Relaxed structures from a DFT study of MoCl4 adsorbed on Mo(110) precovered with 6.2 O per nm²

They can include metastable forms and reference structures, such as a clean host or a free molecule. Learned potentials proposed many of the starting structures, and made any amorphous part.

A slab (Cl4Mo65O7), relaxed in rev-vdW-DF2 with the first 32 atoms held:
76
Lattice="10.9074 0 0 -3.6358 10.2836 0 0 0 22.5" pbc="T T F"
Mo 0 0 6
Mo 2.727 0 6
Mo 5.454 0 6
Mo 8.181 0 6
Mo -0.909 2.571 6
Mo 1.818 2.571 6
Mo 4.545 2.571 6
Mo 7.272 2.571 6
Mo -1.818 5.142 6
Mo 0.909 5.142 6
Mo 3.636 5.142 6
Mo 6.363 5.142 6
Mo -2.727 7.713 6
Mo 0 7.713 6
Mo 2.727 7.713 6
Mo 5.454 7.713 6
Mo 0.909 1.285 8.226
Mo 3.636 1.285 8.226
Mo 6.363 1.285 8.226
Mo 9.089 1.285 8.226
Mo 0 3.856 8.226
Mo 2.727 3.856 8.226
Mo 5.454 3.856 8.226
Mo 8.181 3.856 8.226
Mo -0.909 6.427 8.226
Mo 1.818 6.427 8.226
Mo 4.545 6.427 8.226
Mo 7.272 6.427 8.226
Mo -1.818 8.998 8.226
Mo 0.909 8.998 8.226
Mo 3.636 8.998 8.226
Mo 6.363 8.998 8.226
Mo 7.318 2.536 10.439
Mo 1.844 2.566 10.425
Mo -2.729 7.72 10.448
Mo 0.002 7.712 10.441
Mo 5.449 7.696 10.42
Mo -3.617 10.277 10.434
Mo 2.716 0.002 10.46
Mo -0.866 2.541 10.479
Mo 4.565 2.558 10.486
Mo -1.799 5.138 10.503
Mo 0.902 5.136 10.461
Mo 3.633 5.145 10.494
Mo 6.383 5.127 10.48
Mo 2.712 7.715 10.465
Mo 1.833 10.262 10.52
Mo 4.578 10.25 10.48
Mo 0.208 3.863 12.649
Mo 2.787 3.886 12.646
Mo 4.537 6.363 12.63
Mo 6.378 8.94 12.627
Mo 6.501 1.204 12.682
Mo 0.976 1.306 12.699
Mo 3.661 1.344 12.698
Mo 9.144 1.287 12.693
Mo 5.701 3.689 12.714
Mo 8.289 3.763 12.687
Mo 7.22 6.362 12.657
Mo -0.983 6.453 12.691
Mo 1.771 6.479 12.734
Mo 3.715 8.849 12.744
Mo -1.781 8.948 12.667
Mo 0.861 9.043 12.699
O 5.082 0.399 13.829
O 4.151 2.968 13.829
O 5.856 5.416 13.828
O 8.591 5.366 13.826
O 3.144 5.489 13.843
O 0.355 5.473 13.858
O 2.176 8.115 13.906
Mo 7.15 10.194 14.708
Cl 5.228 8.557 14.871
Cl 1.582 1.602 15.083
Cl 9.016 1.501 15.17
Cl -1.92 8.657 15.151

A slab (Cl4Mo65O7), relaxed in rev-vdW-DF2 with the first 32 atoms held:
76
Lattice="10.9074 0 0 -3.6358 10.2836 0 0 0 22.5" pbc="T T F"
Mo 0 0 6
Mo 2.727 0 6
Mo 5.454 0 6
Mo 8.181 0 6
Mo -0.909 2.571 6
Mo 1.818 2.571 6
Mo 4.545 2.571 6
Mo 7.272 2.571 6
Mo -1.818 5.142 6
Mo 0.909 5.142 6
Mo 3.636 5.142 6
Mo 6.363 5.142 6
Mo -2.727 7.713 6
Mo 0 7.713 6
Mo 2.727 7.713 6
Mo 5.454 7.713 6
Mo 0.909 1.285 8.226
Mo 3.636 1.285 8.226
Mo 6.363 1.285 8.226
Mo 9.089 1.285 8.226
Mo 0 3.856 8.226
Mo 2.727 3.856 8.226
Mo 5.454 3.856 8.226
Mo 8.181 3.856 8.226
Mo -0.909 6.427 8.226
Mo 1.818 6.427 8.226
Mo 4.545 6.427 8.226
Mo 7.272 6.427 8.226
Mo -1.818 8.998 8.226
Mo 0.909 8.998 8.226
Mo 3.636 8.998 8.226
Mo 6.363 8.998 8.226
Mo 1.836 2.577 10.428
Mo 0.011 7.711 10.442
Mo 5.432 7.697 10.421
Mo -3.611 10.277 10.426
Mo -0.874 2.544 10.481
Mo 7.312 2.538 10.483
Mo 4.562 2.555 10.498
Mo -1.778 5.13 10.477
Mo 0.901 5.143 10.465
Mo 3.634 5.15 10.478
Mo 6.403 5.12 10.452
Mo -2.726 7.71 10.46
Mo 2.727 7.714 10.494
Mo -0.915 10.281 10.463
Mo 1.836 10.258 10.514
Mo 4.579 10.257 10.474
Mo 2.791 3.894 12.634
Mo 4.592 6.278 12.608
Mo 7.236 6.36 12.565
Mo 6.4 8.929 12.613
Mo 6.587 1.145 12.739
Mo 9.237 1.248 12.694
Mo 0.998 1.309 12.704
Mo 3.664 1.335 12.692
Mo 0.134 3.842 12.65
Mo 5.533 3.803 12.658
Mo 8.237 3.753 12.747
Mo -0.967 6.436 12.677
Mo -1.772 8.969 12.666
Mo 0.893 9.053 12.691
Mo 1.761 6.496 12.751
Mo 3.722 8.956 12.765
O 5.02 0.395 13.847
O 4.103 2.985 13.836
O 0.356 5.439 13.848
O 3.169 5.511 13.844
O 8.516 5.465 13.822
O 6.812 2.872 13.883
O 2.241 8.121 13.893
Mo 7.228 10.087 14.716
Cl 5.259 8.454 14.837
Cl 1.608 1.542 15.085
Cl -1.799 8.597 15.136
Cl 9.121 1.385 15.19

A slab (Cl4Mo65O7), relaxed in rev-vdW-DF2 with the first 32 atoms held:
76
Lattice="10.9074 0 0 -3.6358 10.2836 0 0 0 22.5" pbc="T T F"
Mo 0 0 6
Mo 2.727 0 6
Mo 5.454 0 6
Mo 8.181 0 6
Mo -0.909 2.571 6
Mo 1.818 2.571 6
Mo 4.545 2.571 6
Mo 7.272 2.571 6
Mo -1.818 5.142 6
Mo 0.909 5.142 6
Mo 3.636 5.142 6
Mo 6.363 5.142 6
Mo -2.727 7.713 6
Mo 0 7.713 6
Mo 2.727 7.713 6
Mo 5.454 7.713 6
Mo 0.909 1.285 8.226
Mo 3.636 1.285 8.226
Mo 6.363 1.285 8.226
Mo 9.089 1.285 8.226
Mo 0 3.856 8.226
Mo 2.727 3.856 8.226
Mo 5.454 3.856 8.226
Mo 8.181 3.856 8.226
Mo -0.909 6.427 8.226
Mo 1.818 6.427 8.226
Mo 4.545 6.427 8.226
Mo 7.272 6.427 8.226
Mo -1.818 8.998 8.226
Mo 0.909 8.998 8.226
Mo 3.636 8.998 8.226
Mo 6.363 8.998 8.226
Mo 8.159 0.015 10.425
Mo -0.906 2.602 10.415
Mo 4.534 2.575 10.439
Mo 2.723 7.697 10.429
Mo 2.714 0.018 10.493
Mo 5.455 0.008 10.451
Mo 10.865 0.02 10.455
Mo 1.808 2.564 10.476
Mo 7.275 2.578 10.481
Mo 0.912 5.135 10.482
Mo 3.645 5.124 10.476
Mo 6.325 5.151 10.505
Mo 9.049 5.163 10.469
Mo -0.018 7.729 10.495
Mo 5.42 7.727 10.488
Mo 8.141 7.734 10.478
Mo 0.855 1.385 12.639
Mo 9.09 1.354 12.635
Mo -0.033 4.01 12.624
Mo 1.771 6.393 12.624
Mo 3.554 9.008 12.649
Mo 3.647 1.21 12.686
Mo 6.267 1.288 12.652
Mo 5.497 3.847 12.694
Mo 8.214 3.874 12.659
Mo -0.983 6.491 12.658
Mo 0.868 8.937 12.662
Mo -2.018 9.118 12.731
Mo 6.289 9.097 12.664
Mo 2.81 3.811 12.763
Mo 4.445 6.493 12.766
Mo 7.212 6.523 12.75
O 1.376 4.769 13.848
O 6.904 4.847 13.844
O 0.475 7.309 13.836
O -0.467 9.891 13.848
O 2.244 2.163 13.851
O 4.196 4.809 13.902
O -2.261 7.415 13.886
Mo 8.133 0.069 14.673
Cl 8.989 2.466 14.879
Cl 3.682 7.951 14.916
Cl 6.028 1.169 15.143
Cl 6.595 9.297 15.17

A slab (Cl4Mo65O7), relaxed in rev-vdW-DF2 with the first 32 atoms held:
76
Lattice="10.9074 0 0 -3.6358 10.2836 0 0 0 22.5" pbc="T T F"
Mo 0 0 6
Mo 2.727 0 6
Mo 5.454 0 6
Mo 8.181 0 6
Mo -0.909 2.571 6
Mo 1.818 2.571 6
Mo 4.545 2.571 6
Mo 7.272 2.571 6
Mo -1.818 5.142 6
Mo 0.909 5.142 6
Mo 3.636 5.142 6
Mo 6.363 5.142 6
Mo -2.727 7.713 6
Mo 0 7.713 6
Mo 2.727 7.713 6
Mo 5.454 7.713 6
Mo 0.909 1.285 8.226
Mo 3.636 1.285 8.226
Mo 6.363 1.285 8.226
Mo 9.089 1.285 8.226
Mo 0 3.856 8.226
Mo 2.727 3.856 8.226
Mo 5.454 3.856 8.226
Mo 8.181 3.856 8.226
Mo -0.909 6.427 8.226
Mo 1.818 6.427 8.226
Mo 4.545 6.427 8.226
Mo 7.272 6.427 8.226
Mo -1.818 8.998 8.226
Mo 0.909 8.998 8.226
Mo 3.636 8.998 8.226
Mo 6.363 8.998 8.226
Mo 2.721 0.012 10.42
Mo 5.459 0.006 10.449
Mo -1.799 5.139 10.448
Mo 6.377 5.144 10.42
Mo 4.551 10.273 10.433
Mo 7.272 10.273 10.413
Mo 7.277 2.545 10.471
Mo -0.901 2.575 10.478
Mo 1.817 2.556 10.485
Mo 4.541 2.564 10.498
Mo 0.941 5.12 10.459
Mo 3.64 5.136 10.478
Mo -2.725 7.724 10.494
Mo 0.003 7.724 10.484
Mo 2.732 7.711 10.511
Mo 5.465 7.703 10.484
Mo 9.137 1.267 12.601
Mo 5.515 3.833 12.604
Mo 8.203 3.862 12.644
Mo -0.766 6.401 12.626
Mo 0.971 1.196 12.676
Mo 3.672 1.241 12.68
Mo 6.454 1.211 12.739
Mo -0.007 3.954 12.719
Mo 4.691 6.32 12.703
Mo 1.853 6.411 12.675
Mo 7.295 6.356 12.707
Mo -1.907 9.014 12.677
Mo 0.823 9.023 12.68
Mo 3.55 8.998 12.691
Mo 6.293 8.955 12.679
Mo 2.695 3.887 12.796
O 2.295 2.233 13.848
O 5.025 2.277 13.774
O -0.562 8.007 13.827
O 7.667 7.991 13.846
O 2.152 8.054 13.848
O 3.203 5.483 13.883
O 4.905 8.024 13.851
Mo 8.905 2.662 14.709
Cl 10.354 0.634 14.782
Cl 7.538 4.759 14.941
Cl -0.051 3.992 15.204
Cl 7.147 1.111 15.296

A slab (Mo64O7), relaxed in rev-vdW-DF2 with the first 32 atoms held:
71
Lattice="10.9074 0 0 -3.6358 10.2836 0 0 0 22.5" pbc="T T F"
Mo 0 0 6
Mo 2.727 0 6
Mo 5.454 0 6
Mo 8.181 0 6
Mo -0.909 2.571 6
Mo 1.818 2.571 6
Mo 4.545 2.571 6
Mo 7.272 2.571 6
Mo -1.818 5.142 6
Mo 0.909 5.142 6
Mo 3.636 5.142 6
Mo 6.363 5.142 6
Mo -2.727 7.713 6
Mo 0 7.713 6
Mo 2.727 7.713 6
Mo 5.454 7.713 6
Mo 0.909 1.285 8.226
Mo 3.636 1.285 8.226
Mo 6.363 1.285 8.226
Mo 9.089 1.285 8.226
Mo 0 3.856 8.226
Mo 2.727 3.856 8.226
Mo 5.454 3.856 8.226
Mo 8.181 3.856 8.226
Mo -0.909 6.427 8.226
Mo 1.818 6.427 8.226
Mo 4.545 6.427 8.226
Mo 7.272 6.427 8.226
Mo -1.818 8.998 8.226
Mo 0.909 8.998 8.226
Mo 3.636 8.998 8.226
Mo 6.363 8.998 8.226
Mo 7.309 2.544 10.444
Mo 1.821 2.552 10.442
Mo -2.708 7.716 10.439
Mo 0.016 7.701 10.439
Mo 5.473 7.716 10.442
Mo -0.906 10.265 10.439
Mo -0.893 2.557 10.466
Mo 4.557 2.554 10.492
Mo -1.802 5.142 10.503
Mo 0.906 5.142 10.468
Mo 3.635 5.142 10.498
Mo 6.382 5.136 10.492
Mo 2.726 7.715 10.468
Mo -3.627 10.278 10.453
Mo 1.823 10.269 10.502
Mo 4.564 10.273 10.466
Mo 0.952 1.3 12.587
Mo 9.137 1.252 12.625
Mo -1.804 8.988 12.553
Mo 6.364 8.953 12.587
Mo 6.502 1.22 12.687
Mo 3.639 1.349 12.686
Mo 5.683 3.694 12.712
Mo 8.288 3.747 12.687
Mo 0.202 3.833 12.666
Mo 2.776 3.881 12.679
Mo 4.538 6.373 12.679
Mo 7.212 6.402 12.686
Mo -0.976 6.47 12.709
Mo 1.761 6.468 12.747
Mo 3.726 8.815 12.666
Mo 0.847 9.047 12.709
O 5.073 0.405 13.815
O 4.128 2.947 13.849
O 5.868 5.409 13.849
O 8.581 5.366 13.816
O 0.348 5.463 13.865
O 3.144 5.49 13.872
O 2.238 8.135 13.865
